Relaxed structures from a DFT study of these cases:
- B in place of one Si atom in the top plane of the Si-terminated TaSi2(10-12) surface
- B in place of one Si atom 0.4 Å below the Si-terminated TaSi2(10-12) surface
- B in place of one Si atom 1.9 Å below the Si-terminated TaSi2(10-12) surface
- B in place of one Si atom 4.2 Å below the Si-terminated TaSi2(10-12) surface

They can include metastable forms, forms that only their symmetry keeps from distorting, and reference structures, such as a clean host or a free molecule. Many lattices were held, and may come from another functional. Learned potentials proposed many of the starting structures, and made any amorphous part.

A slab (1 B, 51 Si and 24 Ta atoms), relaxed in rev-vdW-DF2 with the first 24 atoms held:
76
Lattice="9.6002 0 0 0 10.607 0 0 0 23.9" pbc="T T F"
Si 1.147 6.573 5.538
Si 5.947 6.573 5.538
Si 3.547 10.157 5.5
Si 8.347 10.157 5.5
Si 2.4 2.47 5.988
Si 7.2 2.47 5.988
Si 3.654 5.536 6.361
Si 8.454 5.536 6.361
Ta 1.2 9.047 6.38
Ta 6 9.047 6.38
Ta 0 1.433 6.81
Ta 4.8 1.433 6.81
Ta 1.2 4.425 7.24
Ta 6 4.425 7.24
Si 3.654 7.937 7.259
Si 8.454 7.937 7.259
Si 2.4 0.395 7.632
Si 7.2 0.395 7.632
Si 3.547 3.315 8.12
Si 8.347 3.315 8.12
Si 1.147 6.899 8.082
Si 5.947 6.899 8.082
Si 0 9.819 8.569
Si 4.8 9.819 8.569
Si 1.248 2.259 8.928
Si 6.054 2.261 8.931
Ta 3.586 5.785 8.979
Ta 8.386 5.786 8.975
Ta 2.39 8.772 9.409
Ta 7.19 8.769 9.412
Ta 3.591 1.154 9.832
Ta 8.394 1.16 9.826
Si 1.237 4.666 9.824
Si 6.041 4.668 9.827
Si 4.79 7.751 10.218
Si 9.588 7.752 10.216
Si 1.134 0.047 10.721
Si 5.931 0.053 10.724
Si 3.564 3.638 10.682
Si 8.359 3.651 10.696
Si 2.381 6.575 11.161
Si 7.18 6.573 11.152
Ta 1.201 2.526 11.538
Ta 6.008 2.538 11.553
Si 3.648 9.635 11.56
Si 8.448 9.644 11.557
Ta 4.791 5.56 11.982
Ta 9.598 5.571 11.976
Si 3.66 1.434 12.44
Si 8.468 1.439 12.424
Ta 1.172 8.518 12.409
Ta 5.976 8.517 12.409
Si 2.365 4.502 12.74
Si 7.186 4.519 12.778
Si 1.184 0.372 13.348
Si 3.521 7.414 13.281
Si 8.33 7.426 13.273
Si 5.976 0.352 13.358
Si 4.815 3.272 13.81
Si 0.023 3.269 13.854
Ta 3.571 9.866 14.14
Ta 8.382 9.881 14.139
Si 6.008 6.434 14.305
Si 1.169 6.462 14.393
Ta 7.207 2.308 14.49
Ta 2.39 2.366 14.486
Ta 3.585 5.238 14.898
Ta 8.424 5.263 14.874
B 1.368 4.456 15.005
Si 1.207 8.932 15.058
Si 5.991 8.893 15.051
Si 4.863 1.268 15.345
Si 0.085 1.268 15.364
Si 5.992 4.364 15.708
Si 3.85 7.669 15.687
Si 8.667 7.689 15.686

A slab (1 B, 51 Si and 24 Ta atoms), relaxed in rev-vdW-DF2 with the first 24 atoms held:
76
Lattice="9.6002 0 0 0 10.607 0 0 0 23.9" pbc="T T F"
Si 1.147 6.573 5.538
Si 5.947 6.573 5.538
Si 3.547 10.157 5.5
Si 8.347 10.157 5.5
Si 2.4 2.47 5.988
Si 7.2 2.47 5.988
Si 3.654 5.536 6.361
Si 8.454 5.536 6.361
Ta 1.2 9.047 6.38
Ta 6 9.047 6.38
Ta 0 1.433 6.81
Ta 4.8 1.433 6.81
Ta 1.2 4.425 7.24
Ta 6 4.425 7.24
Si 3.654 7.937 7.259
Si 8.454 7.937 7.259
Si 2.4 0.395 7.632
Si 7.2 0.395 7.632
Si 3.547 3.315 8.12
Si 8.347 3.315 8.12
Si 1.147 6.899 8.082
Si 5.947 6.899 8.082
Si 0 9.819 8.569
Si 4.8 9.819 8.569
Si 1.254 2.264 8.936
Si 6.051 2.263 8.931
Ta 3.591 5.785 8.976
Ta 8.387 5.786 8.976
Ta 2.386 8.772 9.412
Ta 7.188 8.773 9.411
Ta 3.588 1.157 9.827
Ta 8.405 1.171 9.829
Si 1.247 4.667 9.827
Si 6.044 4.668 9.826
Si 4.784 7.751 10.213
Si 9.588 7.752 10.206
Si 1.138 0.056 10.737
Si 5.916 0.052 10.724
Si 3.548 3.65 10.692
Si 8.357 3.662 10.692
Si 2.384 6.576 11.145
Si 7.181 6.569 11.15
Si 8.44 9.624 11.549
Ta 1.211 2.545 11.564
Ta 6.019 2.536 11.563
Si 3.646 9.632 11.559
Ta 0.008 5.568 11.968
Ta 4.804 5.566 11.967
Si 3.666 1.438 12.418
Si 8.402 1.435 12.378
Ta 1.155 8.511 12.403
Ta 5.979 8.514 12.401
Si 2.389 4.527 12.774
Si 7.189 4.524 12.786
Si 3.517 7.409 13.276
Si 8.324 7.398 13.269
Si 5.942 0.344 13.352
Si 1.22 0.267 13.478
Si 4.789 3.272 13.802
Si 0.025 3.296 13.876
Ta 3.573 9.87 14.142
Ta 8.334 9.878 14.103
Si 1.183 6.395 14.302
Si 5.977 6.419 14.292
Ta 2.392 2.319 14.438
B 9.329 1.3 14.465
Ta 7.189 2.302 14.465
Ta 3.6 5.246 14.909
Ta 8.39 5.251 14.931
Si 6 8.873 15.05
Si 1.233 8.814 15.071
Si 4.835 1.283 15.342
Si 5.972 4.348 15.711
Si 1.191 4.357 15.741
Si 3.912 7.672 15.69
Si 8.661 7.706 15.672

A slab (1 B, 51 Si and 24 Ta atoms), relaxed in rev-vdW-DF2 with the first 24 atoms held:
76
Lattice="9.6002 0 0 0 10.607 0 0 0 23.9" pbc="T T F"
Si 1.147 6.573 5.538
Si 5.947 6.573 5.538
Si 3.547 10.157 5.5
Si 8.347 10.157 5.5
Si 2.4 2.47 5.988
Si 7.2 2.47 5.988
Si 3.654 5.536 6.361
Si 8.454 5.536 6.361
Ta 1.2 9.047 6.38
Ta 6 9.047 6.38
Ta 0 1.433 6.81
Ta 4.8 1.433 6.81
Ta 1.2 4.425 7.24
Ta 6 4.425 7.24
Si 3.654 7.937 7.259
Si 8.454 7.937 7.259
Si 2.4 0.395 7.632
Si 7.2 0.395 7.632
Si 3.547 3.315 8.12
Si 8.347 3.315 8.12
Si 1.147 6.899 8.082
Si 5.947 6.899 8.082
Si 0 9.819 8.569
Si 4.8 9.819 8.569
Si 1.24 2.261 8.942
Si 6.048 2.265 8.935
Ta 3.598 5.784 8.973
Ta 8.393 5.783 8.98
Ta 2.389 8.772 9.407
Ta 7.186 8.777 9.406
Ta 3.586 1.165 9.833
Ta 8.388 1.154 9.822
Si 1.253 4.669 9.823
Si 6.048 4.662 9.831
Si 4.789 7.752 10.217
Si 9.579 7.759 10.211
Si 1.128 0.053 10.712
Si 5.929 0.055 10.728
Si 8.396 3.629 10.725
Si 3.542 3.654 10.705
Si 2.393 6.568 11.149
Si 7.17 6.569 11.155
Ta 1.22 2.511 11.55
Ta 6.004 2.541 11.551
Si 3.647 9.643 11.551
Si 8.436 9.672 11.558
Ta 0.003 5.616 11.922
Ta 4.804 5.549 11.98
Si 3.666 1.436 12.442
Si 8.501 1.492 12.443
Ta 1.164 8.519 12.405
Ta 5.969 8.52 12.41
Si 2.294 4.495 12.809
Si 7.255 4.488 12.772
Si 1.16 0.371 13.329
Si 3.524 7.405 13.269
Si 8.315 7.41 13.261
Si 6.001 0.363 13.372
Si 4.794 3.287 13.788
Ta 3.563 9.865 14.126
Ta 8.367 9.856 14.132
Si 1.152 6.406 14.263
Si 5.999 6.42 14.295
Ta 2.339 2.337 14.478
Ta 7.26 2.357 14.504
B 9.521 3.152 14.665
Ta 8.407 5.183 14.923
Ta 3.59 5.25 14.91
Si 1.219 8.814 15.042
Si 5.996 8.865 15.054
Si 0.033 1.213 15.32
Si 4.808 1.3 15.313
Si 1.193 4.401 15.691
Si 5.96 4.37 15.707
Si 8.681 7.649 15.673
Si 3.849 7.681 15.679

A slab (1 B, 51 Si and 24 Ta atoms), relaxed in rev-vdW-DF2 with the first 24 atoms held:
76
Lattice="9.6002 0 0 0 10.607 0 0 0 23.9" pbc="T T F"
Si 1.147 6.573 5.538
Si 5.947 6.573 5.538
Si 3.547 10.157 5.5
Si 8.347 10.157 5.5
Si 2.4 2.47 5.988
Si 7.2 2.47 5.988
Si 3.654 5.536 6.361
Si 8.454 5.536 6.361
Ta 1.2 9.047 6.38
Ta 6 9.047 6.38
Ta 0 1.433 6.81
Ta 4.8 1.433 6.81
Ta 1.2 4.425 7.24
Ta 6 4.425 7.24
Si 3.654 7.937 7.259
Si 8.454 7.937 7.259
Si 2.4 0.395 7.632
Si 7.2 0.395 7.632
Si 3.547 3.315 8.12
Si 8.347 3.315 8.12
Si 1.147 6.899 8.082
Si 5.947 6.899 8.082
Si 0 9.819 8.569
Si 4.8 9.819 8.569
Si 1.242 2.262 8.948
Si 6.047 2.263 8.934
Ta 3.595 5.784 8.973
Ta 8.391 5.784 8.978
Ta 2.388 8.772 9.407
Ta 7.187 8.775 9.406
Ta 3.588 1.163 9.829
Ta 8.389 1.157 9.826
Si 1.25 4.669 9.824
Si 6.046 4.663 9.829
Si 4.788 7.751 10.217
Si 9.579 7.756 10.212
Si 1.13 0.056 10.717
Si 5.932 0.054 10.725
Si 8.385 3.637 10.712
Si 3.544 3.65 10.703
Si 2.391 6.569 11.146
Si 7.175 6.572 11.152
Ta 6.009 2.537 11.549
Ta 1.209 2.525 11.574
Si 3.646 9.639 11.551
Si 8.439 9.667 11.556
Ta 0.004 5.596 11.94
Ta 4.804 5.554 11.976
Si 3.669 1.43 12.431
Si 8.511 1.492 12.448
Ta 1.167 8.511 12.396
Ta 5.971 8.52 12.409
Si 2.32 4.507 12.796
Si 7.23 4.499 12.758
Si 1.17 0.342 13.346
Si 3.522 7.404 13.272
Si 8.318 7.413 13.261
Si 5.998 0.363 13.364
Si 4.795 3.286 13.787
Ta 3.569 9.867 14.125
Ta 8.37 9.866 14.129
B 9.553 3.191 14.269
Si 1.168 6.413 14.28
Si 5.991 6.422 14.296
Ta 2.342 2.338 14.445
Ta 7.244 2.359 14.474
Ta 3.586 5.247 14.906
Ta 8.41 5.188 14.891
Si 1.208 8.841 15.038
Si 6.001 8.879 15.054
Si 0.025 1.321 15.271
Si 4.827 1.29 15.311
Si 1.139 4.331 15.63
Si 5.972 4.362 15.699
Si 8.662 7.648 15.667
Si 3.864 7.676 15.679

A slab (1 B, 51 Si and 24 Ta atoms), relaxed in rev-vdW-DF2 with the first 24 atoms held:
76
Lattice="9.6002 0 0 0 10.607 0 0 0 23.9" pbc="T T F"
Si 1.147 6.573 5.538
Si 5.947 6.573 5.538
Si 3.547 10.157 5.5
Si 8.347 10.157 5.5
Si 2.4 2.47 5.988
Si 7.2 2.47 5.988
Si 3.654 5.536 6.361
Si 8.454 5.536 6.361
Ta 1.2 9.047 6.38
Ta 6 9.047 6.38
Ta 0 1.433 6.81
Ta 4.8 1.433 6.81
Ta 1.2 4.425 7.24
Ta 6 4.425 7.24
Si 3.654 7.937 7.259
Si 8.454 7.937 7.259
Si 2.4 0.395 7.632
Si 7.2 0.395 7.632
Si 3.547 3.315 8.12
Si 8.347 3.315 8.12
Si 1.147 6.899 8.082
Si 5.947 6.899 8.082
Si 0 9.819 8.569
Si 4.8 9.819 8.569
Si 1.247 2.253 8.928
Si 6.049 2.26 8.927
Ta 3.592 5.786 8.974
Ta 8.399 5.787 8.974
Ta 2.386 8.772 9.411
Ta 7.21 8.793 9.458
Ta 8.386 1.138 9.82
Ta 3.589 1.154 9.826
Si 1.245 4.666 9.819
Si 6.05 4.665 9.821
Si 4.787 7.747 10.213
Si 9.536 7.821 10.255
Si 1.047 0.009 10.738
Si 5.958 0.056 10.724
Si 3.551 3.645 10.687
Si 8.356 3.625 10.684
Si 2.372 6.575 11.146
Si 7.187 6.556 11.137
Ta 1.208 2.522 11.531
Ta 6.003 2.533 11.539
Si 3.649 9.634 11.547
B 8.43 9.629 11.555
Ta 0.005 5.538 11.957
Ta 4.8 5.556 11.961
Si 8.458 1.319 12.376
Si 3.658 1.426 12.415
Ta 1.145 8.517 12.402
Ta 6.027 8.529 12.363
Si 2.382 4.5 12.778
Si 7.183 4.496 12.768
Si 8.335 7.395 13.216
Si 1.176 0.344 13.318
Si 5.961 0.346 13.322
Si 3.518 7.405 13.264
Si 4.795 3.266 13.786
Si 9.592 3.254 13.757
Ta 8.37 9.831 13.983
Ta 3.568 9.862 14.125
Si 1.187 6.417 14.285
Si 5.989 6.416 14.277
Ta 2.392 2.285 14.477
Ta 7.202 2.284 14.451
Ta 3.605 5.242 14.907
Ta 8.403 5.237 14.891
Si 1.18 8.899 15.043
Si 6.029 8.87 15.006
Si 0.039 1.237 15.287
Si 4.866 1.258 15.321
Si 8.685 7.676 15.628
Si 1.166 4.326 15.676
Si 5.985 4.335 15.682
Si 3.889 7.668 15.662

A slab (1 B, 51 Si and 24 Ta atoms), relaxed in rev-vdW-DF2 with the first 24 atoms held:
76
Lattice="9.6002 0 0 0 10.607 0 0 0 23.9" pbc="T T F"
Si 1.147 6.573 5.538
Si 5.947 6.573 5.538
Si 3.547 10.157 5.5
Si 8.347 10.157 5.5
Si 2.4 2.47 5.988
Si 7.2 2.47 5.988
Si 3.654 5.536 6.361
Si 8.454 5.536 6.361
Ta 1.2 9.047 6.38
Ta 6 9.047 6.38
Ta 0 1.433 6.81
Ta 4.8 1.433 6.81
Ta 1.2 4.425 7.24
Ta 6 4.425 7.24
Si 3.654 7.937 7.259
Si 8.454 7.937 7.259
Si 2.4 0.395 7.632
Si 7.2 0.395 7.632
Si 3.547 3.315 8.12
Si 8.347 3.315 8.12
Si 1.147 6.899 8.082
Si 5.947 6.899 8.082
Si 0 9.819 8.569
Si 4.8 9.819 8.569
Si 1.249 2.278 8.93
Si 6.054 2.257 8.938
Ta 3.578 5.789 8.975
Ta 8.385 5.78 8.963
Ta 2.399 8.76 9.387
Ta 7.178 8.769 9.354
Ta 3.611 1.169 9.831
Ta 8.406 1.155 9.842
Si 1.232 4.669 9.832
Si 6.037 4.678 9.826
Si 4.781 7.763 10.201
Si 9.541 7.792 10.215
Si 1.189 0.069 10.541
Si 3.529 3.661 10.696
Si 8.339 3.666 10.684
Si 6.041 0.017 10.765
Si 2.346 6.598 11.133
Si 7.175 6.644 11.112
Ta 5.979 2.551 11.545
Si 3.644 9.668 11.54
Ta 1.193 2.539 11.569
Ta 4.792 5.593 11.966
Ta 9.587 5.577 11.974
B 9.43 10.572 12.012
Si 3.645 1.454 12.437
Si 8.332 1.587 12.426
Ta 5.894 8.497 12.428
Ta 1.136 8.564 12.382
Si 2.363 4.534 12.775
Si 7.156 4.549 12.771
Si 8.316 7.546 13.128
Si 5.998 0.34 13.345
Si 3.475 7.422 13.271
Si 1.207 0.334 13.618
Si 4.798 3.31 13.806
Si 9.588 3.299 13.808
Ta 3.571 9.879 14.122
Ta 8.393 9.925 14.089
Si 1.169 6.433 14.27
Si 5.969 6.451 14.294
Ta 7.179 2.335 14.524
Ta 2.392 2.367 14.507
Ta 3.581 5.279 14.909
Ta 8.382 5.294 14.886
Si 1.163 8.827 15.047
Si 6.007 8.884 15.063
Si 4.838 1.286 15.314
Si 9.577 1.383 15.415
Si 8.475 7.732 15.594
Si 1.149 4.405 15.716
Si 5.962 4.394 15.712
Si 3.905 7.697 15.691
